Relaxed crystal structures

RuW17S36 (Amm2), relaxed in r2SCAN+rVV10:
{"group": "Amm2", "cell": {"a": 12.47, "b": 9.542, "c": 16.459}, "sites": [["Ru", "2a", 0, 0, 0], ["W", "2a", 0, 0, 0.3242], ["W", "2a", 0, 0, 0.6592], ["W", "2b", 0.5, 0, 0.2145], ["W", "2b", 0.5, 0, 0.5479], ["W", "2b", 0.5, 0, 0.8814], ["W", "4d", 0, 0.1617, 0.4911], ["W", "4d", 0, 0.1701, 0.1585], ["W", "4d", 0, 0.1699, 0.8245], ["W", "4e", 0.5, 0.1666, 0.0479], ["W", "4e", 0.5, 0.1667, 0.3812], ["W", "4e", 0.5, 0.1666, 0.7147], ["S", "4c", 0.1205, 0, 0.8857], ["S", "4c", 0.1247, 0, 0.2125], ["S", "4c", 0.1266, 0, 0.5483], ["S", "4c", 0.3748, 0, 0.3257], ["S", "4c", 0.3748, 0, 0.6591], ["S", "4c", 0.3748, 0, 0.9925], ["S", "8f", 0.1241, 0.1693, 0.0474], ["S", "8f", 0.1254, 0.1654, 0.3802], ["S", "8f", 0.1262, 0.1654, 0.7146], ["S", "8f", 0.3748, 0.1667, 0.1591], ["S", "8f", 0.3748, 0.1667, 0.4924], ["S", "8f", 0.3747, 0.1665, 0.8259]]}

W18ReS35 (P3m1), relaxed in r2SCAN+rVV10:
{"group": "P3m1", "cell": {"a": 9.503, "c": 12.366}, "sites": [["Re", "1a", 0, 0, 0.4128], ["S", "1b", "1/3", "2/3", 0.3791], ["S", "1c", "2/3", "1/3", 0.3784], ["S", "6e", 0.3313, 0.0012, 0.3789], ["W", "3d", 0.1098, -0.1098, 0.2526], ["W", "3d", 0.4445, -0.4445, 0.2528], ["W", "3d", 0.7777, -0.7777, 0.2523], ["S", "1a", 0, 0, 0.126], ["S", "1b", "1/3", "2/3", 0.1269], ["S", "1c", "2/3", "1/3", 0.126], ["S", "6e", 0.3336, 0.0001, 0.1261], ["W", "1a", 0, 0, 0.7501], ["W", "1b", "1/3", "2/3", 0.748], ["W", "1c", "2/3", "1/3", 0.7479], ["W", "6e", 0.3335, 0.0004, 0.7478], ["S", "3d", 0.1098, -0.1098, 0.6216], ["S", "3d", 0.4444, -0.4444, 0.6216], ["S", "3d", 0.7777, -0.7777, 0.6215], ["S", "3d", 0.1116, -0.1116, 0.8749], ["S", "3d", 0.4446, -0.4446, 0.8744], ["S", "3d", 0.7778, -0.7778, 0.8745]]}

W18TcS35 (P3m1), relaxed in r2SCAN+rVV10:
{"group": "P3m1", "cell": {"a": 9.495, "c": 12.405}, "sites": [["Tc", "1a", 0, 0, 0.4154], ["S", "1b", "1/3", "2/3", 0.3787], ["S", "1c", "2/3", "1/3", 0.3773], ["S", "6e", 0.3299, 0.0011, 0.3778], ["W", "3d", 0.1093, -0.1093, 0.2509], ["W", "3d", 0.4444, -0.4444, 0.2526], ["W", "3d", 0.7779, -0.7779, 0.2516], ["S", "1a", 0, 0, 0.1244], ["S", "1b", "1/3", "2/3", 0.1272], ["S", "1c", "2/3", "1/3", 0.1259], ["S", "6e", 0.3337, -0.0001, 0.1257], ["W", "1a", 0, 0, 0.7504], ["W", "1b", "1/3", "2/3", 0.7483], ["W", "1c", "2/3", "1/3", 0.7484], ["W", "6e", 0.3335, 0.0004, 0.7483], ["S", "3d", 0.1101, -0.1101, 0.6226], ["S", "3d", 0.4445, -0.4445, 0.6223], ["S", "3d", 0.7777, -0.7777, 0.6223], ["S", "3d", 0.1116, -0.1116, 0.8751], ["S", "3d", 0.4445, -0.4445, 0.8745], ["S", "3d", 0.7777, -0.7777, 0.8747]]}

NbRuW17S35 (P3m1), relaxed in r2SCAN+rVV10:
{"group": "P3m1", "cell": {"a": 9.523, "c": 12.287}, "sites": [["Ru", "1a", 0, 0, 0.4191], ["S", "1b", "1/3", "2/3", 0.3805], ["S", "1c", "2/3", "1/3", 0.3785], ["S", "6e", 0.3313, 0.0019, 0.3796], ["W", "3d", 0.1088, -0.1088, 0.2533], ["W", "3d", 0.4443, -0.4443, 0.2536], ["W", "3d", 0.778, -0.778, 0.2521], ["S", "1a", 0, 0, 0.1254], ["S", "1b", "1/3", "2/3", 0.1268], ["S", "1c", "2/3", "1/3", 0.1252], ["S", "6e", 0.332, -0.0013, 0.1261], ["Nb", "1a", 0, 0, 0.748], ["W", "1b", "1/3", "2/3", 0.7471], ["W", "1c", "2/3", "1/3", 0.7473], ["W", "6e", 0.3341, 0, 0.7468], ["S", "3d", 0.1128, -0.1128, 0.6181], ["S", "3d", 0.4444, -0.4444, 0.6203], ["S", "3d", 0.7775, -0.7775, 0.6206], ["S", "3d", 0.1135, -0.1135, 0.8753], ["S", "3d", 0.4445, -0.4445, 0.8739], ["S", "3d", 0.7779, -0.7779, 0.8739]]}

W18MoS35 (P3m1), relaxed in r2SCAN+rVV10:
{"group": "P3m1", "cell": {"a": 9.494, "c": 12.403}, "sites": [["Mo", "1a", 0, 0, 0.4142], ["S", "1b", "1/3", "2/3", 0.379], ["S", "1c", "2/3", "1/3", 0.3771], ["S", "6e", 0.3291, 0.0022, 0.3778], ["W", "3d", 0.1084, -0.1084, 0.2499], ["W", "3d", 0.4445, -0.4445, 0.253], ["W", "3d", 0.7775, -0.7775, 0.2511], ["S", "1a", 0, 0, 0.122], ["S", "1b", "1/3", "2/3", 0.1276], ["S", "1c", "2/3", "1/3", 0.1248], ["S", "6e", 0.3344, 0, 0.1258], ["W", "1a", 0, 0, 0.7503], ["W", "1b", "1/3", "2/3", 0.7483], ["W", "1c", "2/3", "1/3", 0.7485], ["W", "6e", 0.3336, 0.0004, 0.7484], ["S", "3d", 0.1102, -0.1102, 0.6225], ["S", "3d", 0.4445, -0.4445, 0.6223], ["S", "3d", 0.7776, -0.7776, 0.6223], ["S", "3d", 0.1116, -0.1116, 0.875], ["S", "3d", 0.4445, -0.4445, 0.8745], ["S", "3d", 0.7778, -0.7778, 0.8748]]}

W18MoNS34 (P3m1), relaxed in r2SCAN+rVV10:
{"group": "P3m1", "cell": {"a": 9.496, "c": 12.334}, "sites": [["Mo", "1a", 0, 0, 0.4273], ["S", "1b", "1/3", "2/3", 0.3769], ["S", "1c", "2/3", "1/3", 0.3772], ["S", "6e", 0.3307, 0.0012, 0.3781], ["W", "3d", 0.1083, -0.1083, 0.252], ["W", "3d", 0.4451, -0.4451, 0.2512], ["W", "3d", 0.7775, -0.7775, 0.2505], ["N", "1a", 0, 0, 0.1855], ["S", "1b", "1/3", "2/3", 0.1258], ["S", "1c", "2/3", "1/3", 0.1233], ["S", "6e", 0.3315, 0.0004, 0.1247], ["W", "1a", 0, 0, 0.7502], ["W", "1b", "1/3", "2/3", 0.7485], ["W", "1c", "2/3", "1/3", 0.7489], ["W", "6e", 0.3335, 0.0004, 0.7484], ["S", "3d", 0.1101, -0.1101, 0.6215], ["S", "3d", 0.4444, -0.4444, 0.6218], ["S", "3d", 0.7776, -0.7776, 0.6218], ["S", "3d", 0.1113, -0.1113, 0.8758], ["S", "3d", 0.4446, -0.4446, 0.8753], ["S", "3d", 0.7779, -0.7779, 0.8757]]}

TaW17MoS35 (Cm), relaxed in r2SCAN+rVV10:
{"group": "Cm", "cell": {"a": 16.453, "b": 9.502, "c": 12.43, "beta": 89.71}, "sites": [["Mo", "2a", -0.0208, 0, 0.4486], ["S", "2a", 0.332, 0, 0.3784], ["S", "2a", 0.6652, 0, 0.376], ["S", "4b", 0.1636, 0.1675, 0.3784], ["S", "4b", 0.8344, 0.1626, 0.3769], ["S", "4b", -0.0013, 0.3285, 0.3761], ["Ta", "2a", 0.1067, 0, 0.2504], ["W", "4b", 0.9441, 0.163, 0.2483], ["W", "2a", 0.4432, 0, 0.2521], ["W", "4b", 0.7771, 0.3331, 0.2527], ["W", "2a", 0.7775, 0, 0.2505], ["W", "4b", 0.6095, 0.1672, 0.2511], ["S", "2a", 0.9977, 0, 0.1203], ["S", "2a", 0.3325, 0, 0.1275], ["S", "2a", 0.6659, 0, 0.1257], ["S", "4b", 0.167, 0.1668, 0.1248], ["S", "4b", 0.8328, 0.1679, 0.1249], ["S", "4b", -0.0012, 0.3336, 0.1252], ["W", "2a", 0.0011, 0, 0.7509], ["W", "2a", 0.3341, 0, 0.7486], ["W", "2a", 0.6672, 0, 0.7487], ["W", "4b", 0.1672, 0.167, 0.7489], ["W", "4b", 0.8335, 0.1661, 0.7488], ["W", "4b", 0.001, 0.3338, 0.7485], ["S", "2a", 0.1121, 0, 0.6232], ["S", "4b", 0.9457, 0.1655, 0.6234], ["S", "2a", 0.4455, 0, 0.6227], ["S", "4b", 0.7787, 0.3333, 0.623], ["S", "2a", 0.7785, 0, 0.6228], ["S", "4b", 0.6124, 0.1666, 0.6228], ["S", "2a", 0.1119, 0, 0.8755], ["S", "4b", 0.9445, 0.1674, 0.8748], ["S", "2a", 0.4448, 0, 0.8746], ["S", "4b", 0.778, 0.3333, 0.8747], ["S", "2a", 0.7777, 0, 0.8751], ["S", "4b", 0.6112, 0.1664, 0.8749]]}

TaW17MoS35 (Cm), relaxed in optB86b-vdW:
{"group": "Cm", "cell": {"a": 16.44, "b": 9.502, "c": 12.413, "beta": 89.55}, "sites": [["Mo", "2a", -0.0426, 0, 0.4083], ["S", "2a", 0.3322, 0, 0.3799], ["S", "2a", 0.6641, 0, 0.3775], ["S", "4b", 0.1634, 0.168, 0.3815], ["S", "4b", 0.8336, 0.1585, 0.3818], ["S", "4b", -0.0016, 0.3277, 0.3757], ["Ta", "2a", 0.1017, 0, 0.2563], ["W", "4b", 0.9415, 0.1663, 0.2435], ["W", "2a", 0.4428, 0, 0.251], ["W", "4b", 0.7771, 0.3333, 0.2534], ["W", "2a", 0.7756, 0, 0.2495], ["W", "4b", 0.6104, 0.1671, 0.2511], ["S", "2a", 0.9963, 0, 0.1171], ["S", "2a", 0.3317, 0, 0.1262], ["S", "2a", 0.6653, 0, 0.1235], ["S", "4b", 0.1659, 0.1636, 0.1268], ["S", "4b", 0.8291, 0.1683, 0.1217], ["S", "4b", 0.0009, 0.3369, 0.1216], ["W", "2a", 0.0014, 0, 0.7511], ["W", "2a", 0.3343, 0, 0.7485], ["W", "2a", 0.6673, 0, 0.7488], ["W", "4b", 0.1674, 0.1668, 0.749], ["W", "4b", 0.834, 0.1664, 0.7488], ["W", "4b", 0.001, 0.3334, 0.7484], ["S", "2a", 0.1122, 0, 0.6224], ["S", "4b", 0.9465, 0.1639, 0.622], ["S", "2a", 0.446, 0, 0.6212], ["S", "4b", 0.7792, 0.3333, 0.6217], ["S", "2a", 0.7791, 0, 0.6219], ["S", "4b", 0.6128, 0.1668, 0.6216], ["S", "2a", 0.1119, 0, 0.8771], ["S", "4b", 0.9444, 0.1675, 0.8763], ["S", "2a", 0.4447, 0, 0.8755], ["S", "4b", 0.778, 0.3334, 0.8759], ["S", "2a", 0.7777, 0, 0.8761], ["S", "4b", 0.611, 0.1666, 0.8761]]}

TaW17TcS35 (Cm), relaxed in r2SCAN+rVV10:
{"group": "Cm", "cell": {"a": 16.456, "b": 9.516, "c": 12.428, "beta": 89.75}, "sites": [["Tc", "2a", -0.0265, 0, 0.4232], ["S", "2a", 0.3322, 0, 0.3782], ["S", "2a", 0.6655, 0, 0.3762], ["S", "4b", 0.1636, 0.1675, 0.3783], ["S", "4b", 0.8343, 0.1634, 0.3776], ["S", "4b", -0.0009, 0.3307, 0.3766], ["Ta", "2a", 0.1072, 0, 0.2503], ["W", "4b", 0.9443, 0.1662, 0.2488], ["W", "2a", 0.4435, 0, 0.2518], ["W", "4b", 0.7771, 0.3334, 0.2529], ["W", "2a", 0.7775, 0, 0.2508], ["W", "4b", 0.6096, 0.1665, 0.2511], ["S", "2a", 0.9972, 0, 0.1219], ["S", "2a", 0.3323, 0, 0.1273], ["S", "2a", 0.6664, 0, 0.126], ["S", "4b", 0.1671, 0.167, 0.1248], ["S", "4b", 0.8323, 0.1675, 0.1251], ["S", "4b", -0.0003, 0.3349, 0.1246], ["W", "2a", 0.0009, 0, 0.751], ["W", "2a", 0.3339, 0, 0.7486], ["W", "2a", 0.6671, 0, 0.7487], ["W", "4b", 0.1672, 0.1669, 0.749], ["W", "4b", 0.8337, 0.1663, 0.7487], ["W", "4b", 0.0008, 0.3335, 0.7485], ["S", "2a", 0.1117, 0, 0.6237], ["S", "4b", 0.9459, 0.1647, 0.6234], ["S", "2a", 0.4454, 0, 0.6228], ["S", "4b", 0.7786, 0.3333, 0.6231], ["S", "2a", 0.7785, 0, 0.623], ["S", "4b", 0.6122, 0.1667, 0.6229], ["S", "2a", 0.1119, 0, 0.8756], ["S", "4b", 0.9444, 0.1674, 0.8749], ["S", "2a", 0.4448, 0, 0.8744], ["S", "4b", 0.778, 0.3333, 0.8746], ["S", "2a", 0.7778, 0, 0.8748], ["S", "4b", 0.6112, 0.1664, 0.8748]]}
